Relaxed structures: In0.5625Al0.375Ga0.0625As/In0.5625Al0.4375As on InP(001)

Each layer is strained to the substrate's lattice, and an alloy is one quasirandom cell.

A superlattice of the two layers (Al18As48Ga2In28), relaxed in r2SCAN:
96
Lattice="8.3226 0 0 0 8.3226 0 0 0 35.4293" pbc="T T T"
In 4.2 4.171 0.746
In 8.278 4.172 0.74
Al 4.197 8.32 0.709
In 8.281 8.316 0.695
As 2.183 8.307 2.095
As 6.133 0.063 2.23
As 2.075 4.181 2.24
As 6.24 4.087 2.373
In 2.111 2.038 3.702
Ga 6.202 2.036 3.725
In 2.12 6.291 3.765
In 6.208 6.28 3.803
As 8.23 1.962 5.124
As 4.245 2.074 5.237
As 0.013 6.347 5.307
As 4.153 6.241 5.419
Al 4.173 0.05 6.662
Al 8.308 0.053 6.656
Al 4.175 4.105 6.67
In 8.312 4.098 6.662
As 2.08 0.121 7.992
As 6.241 0.107 8.013
As 2.19 4.054 8.114
As 6.133 4.063 8.134
Al 2.112 2.046 9.518
Al 6.212 2.044 9.521
In 2.12 6.288 9.526
In 6.21 6.285 9.526
As 0 2.063 10.813
As 4.161 1.955 10.923
As 8.316 6.25 11.038
As 4.176 6.357 11.149
Al 4.174 0.066 12.511
In 8.304 0.069 12.523
In 4.174 4.091 12.47
In 8.301 4.085 12.478
As 2.193 0.037 13.942
As 6.124 0.138 14.016
As 2.08 4.137 14
As 6.234 4.036 14.072
Ga 6.196 2.078 15.548
In 2.128 6.26 15.503
In 6.203 6.258 15.459
In 2.117 2.073 15.569
As 8.215 2.044 16.952
As 8.307 6.284 16.977
As 4.262 2.165 17.087
As 4.188 6.158 17.112
Al 4.202 4.165 18.531
In 8.282 4.164 18.479
In 4.202 0.001 18.587
In 8.275 0.004 18.584
As 2.166 4.231 19.911
As 6.157 4.158 20.034
As 2.076 8.245 20.101
As 6.241 0.002 20.228
Al 2.091 6.178 21.417
In 2.091 2.138 21.497
Al 6.23 2.137 21.475
Al 6.231 6.183 21.459
As 0.006 6.119 22.782
As 4.153 6.129 22.8
As 4.279 2.179 22.943
As 8.206 2.185 22.923
Al 4.192 4.197 24.322
Al 8.292 4.195 24.319
In 4.195 8.274 24.321
In 8.283 8.274 24.322
As 2.082 4.167 25.612
As 6.241 4.281 25.726
As 2.087 0.003 25.831
As 6.23 8.217 25.946
In 2.102 2.155 27.295
In 6.227 2.15 27.294
In 2.1 6.177 27.296
Al 6.229 6.181 27.293
As 8.215 6.195 28.709
As 0.004 2.111 28.834
As 4.276 6.108 28.782
As 4.163 2.204 28.907
Al 4.195 4.199 30.333
In 4.197 8.279 30.27
In 8.284 8.274 30.286
In 8.286 4.199 30.385
As 2.202 4.293 31.772
As 2.085 8.194 31.795
As 6.115 4.168 31.883
As 6.234 8.32 31.906
In 2.122 2.083 33.195
Al 6.203 2.081 33.231
Al 6.208 6.246 33.241
Al 2.123 6.245 33.265
As 8.31 6.222 34.539
As 8.229 2.104 34.589
As 4.26 1.99 34.714
As 4.186 6.337 34.666
